Relaxed surfaces of PrNdLi2Te4 (P2/m)

Miller indices refer to the conventional cell with roughly a = 14.8 Å, b = 4.5 Å, c = 7.7 Å, beta = 100.2°. A slab's termination, or an adsorbate's site, needn't be the most stable one. Unless it was free, the lattice is the bulk crystal's, which may come from another functional.

A (31-1) slab (16 Li, 8 Nd, 8 Pr and 32 Te atoms), relaxed in r2SCAN with the first 32 atoms held:
64
Lattice="8.8595 0 0 -0.1765 17.8939 0 0 0 25.4827" pbc="T T F"
Li 8.598 13.595 10.943
Te 6.621 2.271 11.134
Nd 4.284 4.494 11.072
Te 2.049 6.695 11.099
Te 2.097 11.214 11.132
Te 6.48 15.679 11.137
Pr 0 0 11.16
Li 4.43 0 11.16
Te 2.203 2.215 11.182
Te 6.586 6.68 11.187
Li -0.088 8.947 11.16
Pr 4.342 8.947 11.16
Te 6.634 11.199 11.221
Nd 4.399 13.4 11.248
Te 2.062 15.623 11.186
Li 0.085 4.299 11.377
Li 6.315 15.833 14.106
Nd 2.001 6.732 14.235
Te 4.374 0.023 14.3
Li 2.147 2.238 14.323
Pr 6.577 2.238 14.323
Te 4.338 4.509 14.297
Te 8.779 4.453 14.346
Te 8.626 8.933 14.262
Pr 2.059 11.185 14.323
Li 6.488 11.185 14.323
Te 8.673 13.452 14.295
Te 8.639 17.861 14.349
Te 4.304 8.918 14.35
Te 4.351 13.437 14.384
Nd 2.116 15.638 14.411
Li 6.662 6.537 14.54
Te -0.026 4.429 7.714
Te 4.473 0.007 7.815
Te 8.721 13.507 7.861
Te 0.03 0 8.01
Nd 6.655 2.266 8.043
Te 4.422 4.465 7.961
Te 0.047 9 8.009
Te 4.474 8.959 7.952
Pr 6.746 6.724 8.132
Te 4.308 13.368 8.057
Pr 2.149 15.654 8.09
Li 1.827 6.635 8.198
Nd 6.707 11.167 8.168
Li 2.273 1.993 8.343
Li 1.884 11.471 8.278
Li 6.366 15.698 8.314
Li 4.303 0.245 17.14
Li 0.034 4.434 17.169
Li 4.516 8.661 17.204
Nd 8.553 8.965 17.315
Li 4.573 13.496 17.284
Pr 4.251 4.478 17.393
Te 2.092 6.764 17.426
Pr 8.514 13.408 17.35
Nd 8.604 17.866 17.44
Te 6.546 2.238 17.473
Te 6.353 11.132 17.474
Te 1.927 11.173 17.531
Te 1.978 15.667 17.521
Te 6.539 6.625 17.622
Te 2.103 2.231 17.667
Te 6.426 15.703 17.769

A (001) slab (16 Li, 8 Nd, 8 Pr and 32 Te atoms), relaxed in r2SCAN with the first 28 atoms held:
64
Lattice="8.9945 0 0 0 14.8261 0 0 0 30.6009" pbc="T T F"
Te 2.249 3.367 12.475
Te 6.746 3.367 12.475
Te 0 10.779 12.482
Te 4.497 10.779 12.482
Nd 0 5.428 13.525
Nd 4.497 5.428 13.525
Li 2.249 13.043 13.522
Li 6.746 13.043 13.522
Te 0 14.802 14.366
Te 4.497 14.802 14.366
Te 2.249 7.399 14.47
Te 6.746 7.399 14.47
Li 2.249 1.961 15.3
Li 6.746 1.961 15.3
Li 0 9.374 15.3
Li 4.497 9.374 15.3
Te 2.249 11.348 16.131
Te 6.746 11.348 16.131
Te 0 3.945 16.234
Te 4.497 3.945 16.234
Li 2.249 5.704 17.079
Li 6.746 5.704 17.079
Nd 0 13.32 17.076
Nd 4.497 13.32 17.076
Te 2.249 0.555 18.126
Te 6.746 0.555 18.126
Te 0 7.969 18.119
Te 4.497 7.969 18.119
Li 2.255 1.439 8.292
Li 4.487 8.507 8.456
Te 2.275 10.175 8.605
Te 6.719 10.152 8.592
Te 0.015 2.778 8.684
Te 4.471 2.808 8.702
Li 6.76 4.028 9.605
Li 2.216 4.183 9.7
Nd 8.972 11.946 9.738
Nd 4.519 12 9.776
Te 2.233 14.143 10.313
Te 4.496 6.681 10.524
Te 6.765 14.089 10.46
Te 0.002 6.662 10.6
Pr 4.511 1.389 11.381
Pr 8.982 1.394 11.375
Pr 6.774 8.645 11.499
Pr 2.221 8.654 11.497
Pr 2.277 10.102 19.102
Pr 6.718 10.093 19.104
Pr 0.014 2.532 19.22
Pr 4.485 2.527 19.225
Te 4.499 12.085 20.001
Te 2.268 4.658 20.141
Te 8.993 12.067 20.077
Te 6.73 4.604 20.288
Nd 0.022 6.747 20.825
Nd 4.475 6.801 20.863
Li 6.713 14.564 20.901
Li 2.262 14.719 20.996
Te 4.512 1.143 21.917
Te 8.968 1.113 21.899
Te 2.222 8.595 22.009
Te 6.772 8.572 21.996
Li 8.984 10.24 22.145
Li 6.752 2.482 22.309

A (10-1) slab (8 Li, 4 Nd, 4 Pr and 16 Te atoms), relaxed in r2SCAN with the first 16 atoms held:
32
Lattice="4.4972 0 0 0 15.47 0 0 0 31.5633" pbc="T T F"
Nd 0 7.807 13.068
Pr 2.249 3.964 13.202
Li 2.249 11.699 13.202
Nd 0 0.122 13.336
Te 0 5.305 15.026
Te 2.249 9.097 14.987
Te 0 12.979 14.983
Te 2.249 1.385 15.12
Li 2.249 14.107 16.576
Li 0 2.708 16.806
Pr 0 10.443 16.806
Li 2.249 6.778 17.036
Te 2.249 4.03 18.491
Te 0 0.11 18.585
Te 0 7.906 18.629
Te 2.249 11.788 18.624
Te 2.249 11.789 7.86
Pr 0 12.859 9.616
Li 2.249 9.937 9.906
Li 0 5.136 10.385
Te 2.249 6.587 11.182
Te 0 2.676 11.385
Te 2.249 14.385 11.424
Te 0 10.436 11.503
Nd 0 5.213 20.08
Pr 2.249 1.391 20.541
Li 2.249 9.658 20.514
Nd 0 13.048 20.614
Te 0 3.038 22.147
Te 0 10.368 22.191
Te 2.249 14.297 22.366
Li 2.249 11.57 23.144

A (101) slab (8 Li, 4 Nd, 4 Pr and 16 Te atoms), relaxed in r2SCAN with the first 16 atoms held:
32
Lattice="4.4972 0 0 0 17.7999 0 0 0 25.0677" pbc="T T F"
Pr 0 4.362 10.942
Te 2.249 6.624 10.919
Li 0 13.262 10.942
Te 2.249 15.403 10.86
Nd 0 17.589 10.884
Te 2.249 2.1 10.965
Nd 0 8.935 11
Te 2.249 11.121 11.024
Li 2.249 2.399 14.044
Te 0 4.35 14.066
Li 2.249 6.543 14.074
Te 0 8.736 14.082
Li 2.249 10.688 14.104
Te 0 13.179 14.09
Pr 2.249 15.443 14.074
Te 0 17.707 14.058
Te 0 13.402 7.839
Te 0 4.238 7.9
Te 0 8.972 7.905
Pr 2.249 11.262 7.916
Li 2.249 15.931 7.94
Te 0 17.74 7.87
Li 2.249 2.015 8.007
Li 2.249 5.832 8.015
Li 0 0.259 16.813
Nd 0 4.155 17.008
Pr 0 8.674 17.058
Nd 0 13.192 17.079
Te 2.249 2.068 17.357
Te 2.249 15.298 17.362
Te 2.249 6.466 17.584
Te 2.249 10.898 17.582
